Relaxed structures: Cmcm SrSn(010) on P63/mmc Ta4AlC3(0001)

6 cells of SrSn(010) on 16 of Ta4AlC3(0001), with [201] along [10-10]; the film is strained by +1.1% and −2.7% in the plane and +0.5% along its normal. The learned potential PET-MAD placed the film on the substrate, for up to three pairs of terminations. DFT then relaxed up to 6 Å on each side of the interface, with the rest of the substrate held and the rest of the film rigid, and the same atoms of each slab alone.

The interface (16 Al, 48 C, 24 Sn, 24 Sr and 64 Ta atoms), relaxed in r2SCAN+rVV10:
176
Lattice="-9.3554 5.4013 0 -10.9146 -8.102 0 0 0 34.56" pbc="T T F"
Al -14.033 -4.505 6.513
Al -10.914 -4.505 6.513
Al -7.796 -4.505 6.513
Al -18.71 -1.805 6.513
Al -15.592 -1.805 6.513
Al -12.473 -1.805 6.513
Al -9.355 -1.805 6.513
Al -6.237 -1.805 6.513
Al -3.118 -1.805 6.513
Al -14.033 0.896 6.513
Al -10.914 0.896 6.513
Al -7.796 0.896 6.513
Al -4.677 0.896 6.513
Al -1.559 0.896 6.513
Al -9.355 3.597 6.513
Al -6.237 3.597 6.513
Ta -10.918 -8.098 8.707
Ta -15.596 -5.397 8.707
Ta -12.477 -5.397 8.707
Ta -9.359 -5.397 8.707
Ta -17.155 -2.697 8.707
Ta -14.037 -2.697 8.707
Ta -10.918 -2.697 8.707
Ta -7.8 -2.697 8.707
Ta -4.681 -2.697 8.707
Ta -15.596 0.004 8.707
Ta -12.477 0.004 8.707
Ta -9.359 0.004 8.707
Ta -6.241 0.004 8.707
Ta -3.122 0.004 8.707
Ta -10.918 2.704 8.707
Ta -7.8 2.705 8.707
C -10.917 -6.301 9.9
C -15.594 -3.6 9.9
C -12.476 -3.6 9.9
C -9.357 -3.6 9.9
C -6.239 -3.6 9.9
C -17.154 -0.899 9.9
C -14.035 -0.899 9.9
C -10.917 -0.899 9.9
C -7.798 -0.899 9.9
C -4.68 -0.899 9.9
C -1.561 -0.899 9.9
C -12.476 1.801 9.9
C -9.357 1.801 9.9
C -6.239 1.801 9.9
C -3.121 1.801 9.9
C -7.798 4.502 9.9
Ta -14.034 -4.502 11.186
Ta -10.916 -4.502 11.186
Ta -7.797 -4.502 11.186
Ta -18.712 -1.802 11.186
Ta -15.593 -1.802 11.186
Ta -12.475 -1.802 11.186
Ta -9.357 -1.801 11.186
Ta -6.238 -1.801 11.186
Ta -3.12 -1.802 11.186
Ta -14.034 0.899 11.186
Ta -10.916 0.899 11.186
Ta -7.797 0.899 11.186
Ta -4.679 0.899 11.186
Ta -1.56 0.899 11.186
Ta -9.357 3.6 11.186
Ta -6.238 3.6 11.186
C -12.472 -5.405 12.505
C -9.361 -5.397 12.506
C -17.16 -2.704 12.506
C -14.031 -2.707 12.502
C -10.911 -2.702 12.503
C -7.795 -2.701 12.508
C -4.678 -2.703 12.507
C -15.602 0.003 12.505
C -12.477 -0.001 12.503
C -9.355 0.002 12.505
C -6.239 -0.005 12.5
C -3.12 -0.002 12.505
C -0.01 0.002 12.512
C -10.921 2.703 12.51
C -7.805 2.7 12.503
C -4.678 2.697 12.5
Ta -15.595 -3.613 13.838
Ta -12.47 -3.604 13.838
Ta -17.164 -0.896 13.847
Ta -14.042 -0.907 13.826
Ta -10.909 -0.903 13.838
Ta -4.677 -0.906 13.848
Ta -12.483 1.813 13.848
Ta -6.242 1.808 13.819
Ta -7.808 4.505 13.84
Ta -14.027 -6.303 13.856
Ta -10.917 -6.299 13.861
Ta -9.352 -3.603 13.858
Ta -6.238 -3.603 13.857
Ta -7.807 -0.894 13.851
Ta -1.572 -0.898 13.86
Ta -9.367 1.786 13.863
C -14.015 -4.493 15.141
C -7.769 -4.49 15.148
C -18.731 -1.798 15.148
C -15.635 -1.818 15.101
C -12.489 -1.829 15.103
C -9.338 -1.781 15.137
C -6.234 -1.801 15.135
C -3.119 -1.8 15.147
C -14.036 0.899 15.128
C -10.918 0.89 15.136
C -7.823 0.896 15.138
C -4.679 0.899 15.105
C -9.388 3.598 15.129
C -6.242 3.586 15.113
C -10.9 -4.498 15.16
C -1.559 0.898 15.169
Ta -12.473 -0.052 16.222
Ta -6.249 0.033 16.229
Ta -12.449 -5.378 16.331
Ta -9.315 -5.389 16.326
Ta -17.189 -2.744 16.281
Ta -14.066 -2.689 16.287
Ta -10.913 -2.677 16.277
Ta -7.779 -2.68 16.337
Ta -15.564 -0.035 16.307
Ta -3.153 0.003 16.321
Ta -0.022 -0.01 16.327
Ta -10.953 2.673 16.346
Ta -7.818 2.688 16.277
Ta -4.668 2.679 16.291
Ta -4.684 -2.713 16.36
Ta -9.374 -0.014 16.397
Sn -12.661 -3.084 18.643
Sn -6.14 2.816 18.649
Sn -10.345 -6.633 18.727
Sn -6.404 -3.84 18.67
Sn -3.095 -1.646 18.711
Sr -9.589 -3.448 19.35
Sr -16.048 -2.06 19.334
Sr -6.175 -0.64 19.314
Sn -9.453 0.07 19.315
Sr -12.742 0.5 19.304
Sr -9.204 3.557 19.337
Sr -13.811 -6.19 19.374
Sn -8.904 -5.919 21.683
Sn -4.761 -2.738 21.692
Sn -10.773 -0.972 21.743
Sn -11.611 -7.667 21.758
Sn -8.061 0.928 21.759
Sn -14.934 -4.065 21.922
Sr -11.799 -4.334 22.316
Sr -10.99 2.378 22.436
Sr -18.055 -3.799 22.456
Sr -7.883 -2.437 22.492
Sr -14.612 -0.705 22.535
Sr -4.349 0.66 22.533
Sr -8.43 -5.429 25.211
Sr -14.927 -4.078 25.211
Sr -4.792 -2.728 25.211
Sr -11.289 -1.378 25.211
Sr -1.153 -0.027 25.211
Sr -7.65 1.323 25.211
Sn -11.677 -4.752 25.931
Sn -18.173 -3.401 25.931
Sn -8.038 -2.051 25.931
Sn -14.535 -0.701 25.931
Sn -4.4 0.65 25.931
Sn -10.897 2 25.931
Sn -13.495 -6.108 27.873
Sn -9.857 -3.408 27.873
Sn -16.354 -2.057 27.873
Sn -6.219 -0.707 27.873
Sn -12.716 0.643 27.873
Sn -9.077 3.344 27.873
Sr -10.247 -6.782 28.416
Sr -6.609 -4.081 28.416
Sr -13.106 -2.731 28.416
Sr -2.971 -1.381 28.416
Sr -9.468 -0.03 28.416
Sr -5.83 2.67 28.416

The strained slab of Cmcm SrSn(010) alone (24 Sn and 24 Sr atoms), relaxed in r2SCAN+rVV10:
48
Lattice="-9.3554 5.4013 0 -10.9146 -8.102 0 0 0 22.4" pbc="T T F"
Sr -13.508 -6.178 6.634
Sr -9.87 -3.477 6.634
Sr -16.366 -2.127 6.634
Sr -6.231 -0.776 6.634
Sr -12.728 0.574 6.634
Sr -9.09 3.275 6.634
Sn -10.259 -6.854 7.176
Sn -6.621 -4.153 7.176
Sn -13.117 -2.803 7.176
Sn -2.982 -1.452 7.176
Sn -9.479 -0.102 7.176
Sn -5.841 2.599 7.176
Sn -8.44 -5.499 9.117
Sn -14.937 -4.149 9.117
Sn -4.802 -2.799 9.117
Sn -11.298 -1.448 9.117
Sn -1.163 -0.098 9.117
Sn -7.66 1.252 9.117
Sr -11.69 -4.825 9.842
Sr -18.187 -3.475 9.842
Sr -8.052 -2.125 9.842
Sr -14.548 -0.774 9.842
Sr -4.413 0.576 9.842
Sr -10.91 1.926 9.842
Sr -8.444 -5.503 12.561
Sr -14.941 -4.153 12.561
Sr -4.806 -2.803 12.561
Sr -11.303 -1.452 12.561
Sr -1.168 -0.102 12.561
Sr -7.665 1.249 12.561
Sn -11.691 -4.826 13.282
Sn -18.188 -3.476 13.282
Sn -8.053 -2.125 13.282
Sn -14.549 -0.775 13.282
Sn -4.414 0.575 13.282
Sn -10.911 1.926 13.282
Sn -13.509 -6.183 15.223
Sn -9.871 -3.482 15.223
Sn -16.368 -2.132 15.223
Sn -6.233 -0.781 15.223
Sn -12.73 0.569 15.223
Sn -9.092 3.27 15.223
Sr -10.262 -6.856 15.766
Sr -6.623 -4.156 15.766
Sr -13.12 -2.805 15.766
Sr -2.985 -1.455 15.766
Sr -9.482 -0.105 15.766
Sr -5.844 2.596 15.766

The interface (16 Al, 48 C, 24 Sn, 24 Sr and 64 Ta atoms), relaxed in r2SCAN+rVV10:
176
Lattice="-9.3554 5.4013 0 -10.9146 -8.102 0 0 0 34.56" pbc="T T F"
Ta -10.913 -8.098 6.548
Ta -15.591 -5.398 6.548
Ta -12.473 -5.398 6.548
Ta -9.354 -5.398 6.548
Ta -17.15 -2.697 6.548
Ta -14.032 -2.697 6.548
Ta -10.913 -2.697 6.548
Ta -7.795 -2.697 6.548
Ta -4.676 -2.697 6.548
Ta -15.591 0.004 6.548
Ta -12.473 0.004 6.548
Ta -9.354 0.004 6.548
Ta -6.236 0.004 6.548
Ta -3.117 0.004 6.548
Ta -10.913 2.704 6.548
Ta -7.795 2.704 6.548
C -12.471 -7.199 7.75
C -17.149 -4.498 7.75
C -14.03 -4.498 7.75
C -10.912 -4.498 7.75
C -7.794 -4.498 7.75
C -18.708 -1.797 7.75
C -15.59 -1.797 7.75
C -12.471 -1.797 7.75
C -9.353 -1.797 7.75
C -6.234 -1.797 7.75
C -3.116 -1.797 7.75
C -14.03 0.903 7.75
C -10.912 0.903 7.75
C -7.794 0.903 7.75
C -4.675 0.903 7.75
C -9.353 3.604 7.75
Ta -14.029 -6.299 9.032
Ta -10.91 -6.299 9.032
Ta -18.706 -3.599 9.032
Ta -15.588 -3.599 9.032
Ta -12.47 -3.599 9.032
Ta -9.351 -3.599 9.032
Ta -6.233 -3.599 9.032
Ta -17.147 -0.898 9.032
Ta -14.029 -0.898 9.032
Ta -10.91 -0.898 9.032
Ta -7.792 -0.898 9.032
Ta -4.673 -0.898 9.032
Ta -1.555 -0.898 9.032
Ta -12.47 1.803 9.032
Ta -9.351 1.803 9.032
Ta -6.233 1.803 9.032
C -12.472 -5.402 10.358
C -9.353 -5.402 10.358
C -17.149 -2.701 10.358
C -14.031 -2.701 10.358
C -10.912 -2.701 10.358
C -7.794 -2.701 10.358
C -4.676 -2.701 10.358
C -15.59 0 10.358
C -12.472 0 10.358
C -9.353 0 10.358
C -6.235 0 10.358
C -3.116 0 10.358
C -10.912 2.7 10.358
C -7.794 2.7 10.358
C -4.676 2.7 10.358
C -9.353 5.401 10.358
Ta -17.142 -4.499 11.689
Ta -14.036 -4.501 11.697
Ta -10.911 -4.505 11.684
Ta -7.795 -4.504 11.694
Ta -18.708 -1.8 11.693
Ta -15.591 -1.798 11.694
Ta -12.473 -1.803 11.672
Ta -9.352 -1.802 11.674
Ta -6.233 -1.798 11.689
Ta -3.121 -1.794 11.694
Ta -14.037 0.908 11.684
Ta -10.915 0.908 11.671
Ta -7.789 0.903 11.673
Ta -4.671 0.905 11.7
Ta -1.557 0.899 11.692
Ta -9.359 3.609 11.683
C -10.911 -0.913 12.931
C -7.79 -0.889 12.947
C -9.356 1.803 12.937
C -10.893 -6.311 12.973
C -18.706 -3.585 12.961
C -15.579 -3.615 12.984
C -12.479 -3.592 12.955
C -9.349 -3.62 12.965
C -6.238 -3.603 12.972
C -17.147 -0.903 12.976
C -14.023 -0.895 12.954
C -4.673 -0.908 12.979
C -1.568 -0.904 12.977
C -12.483 1.819 12.96
C -6.218 1.809 12.969
C -3.125 1.805 12.984
Ta -12.459 -5.394 14.142
Ta -10.912 -2.701 14.142
Ta -12.452 0.009 14.123
Ta -9.36 -0.002 14.123
Ta -7.805 2.704 14.125
Ta -15.585 -5.398 14.234
Ta -9.339 -5.41 14.198
Ta -17.142 -2.709 14.172
Ta -14.021 -2.681 14.187
Ta -7.803 -2.688 14.157
Ta -4.682 -2.703 14.196
Ta -15.581 -0.003 14.18
Ta -6.236 0.005 14.168
Ta -3.128 0.001 14.19
Ta -10.913 2.685 14.174
Ta -9.362 5.391 14.185
Al -7.85 0.964 16.244
Al -12.485 -7.152 16.341
Al -12.415 -1.655 16.318
Al -10.825 -4.481 16.394
Al -13.748 -4.4 16.371
Al -7.622 -4.367 16.375
Al -18.708 -1.971 16.403
Al -9.514 -1.661 16.366
Al -6.388 -1.687 16.402
Al -13.91 0.733 16.362
Al -6.402 3.542 16.405
Al -15.619 -1.817 16.482
Al -3.122 -1.841 16.467
Al -4.755 0.801 16.543
Al -10.844 0.899 16.514
Al -9.357 3.433 16.453
Sn -12.311 -5.449 18.578
Sn -8.047 -2.49 18.553
Sn -18.674 -3.606 18.805
Sr -15.447 -4.697 19.142
Sr -5.002 -3.235 19.106
Sr -8.968 -5.652 19.191
Sr -11.438 -2.213 19.249
Sr -1.71 -0.747 19.186
Sr -8.104 1.017 19.233
Sn -14.981 -1.316 19.401
Sn -4.891 0.147 19.62
Sn -11.293 1.269 19.733
Sn -6.806 -1.379 21.337
Sn -16.858 -2.641 21.394
Sn -13.186 -0.06 21.493
Sn -3.14 1.323 21.649
Sn -9.627 2.698 21.728
Sn -10.242 -3.975 21.829
Sr -10.747 -7.343 22.205
Sr -13.536 -3.446 22.219
Sr -7.067 -4.712 22.263
Sr -3.505 -1.986 22.312
Sr -6.338 2.103 22.318
Sr -9.927 -0.685 22.385
Sr -10.376 -4.051 25.045
Sr -16.872 -2.701 25.045
Sr -6.737 -1.351 25.045
Sr -13.234 0 25.045
Sr -3.099 1.35 25.045
Sr -9.596 2.701 25.045
Sn -10.764 -7.425 25.766
Sn -7.126 -4.724 25.766
Sn -13.622 -3.374 25.766
Sn -3.487 -2.024 25.766
Sn -9.984 -0.673 25.766
Sn -6.346 2.027 25.766
Sn -8.944 -6.081 27.707
Sn -15.441 -4.731 27.707
Sn -5.306 -3.38 27.707
Sn -11.803 -2.03 27.707
Sn -1.668 -0.68 27.707
Sn -8.165 0.671 27.707
Sr -12.193 -5.404 28.25
Sr -8.555 -2.704 28.25
Sr -15.052 -1.354 28.25
Sr -4.917 -0.003 28.25
Sr -11.414 1.347 28.25
Sr -7.775 4.048 28.25
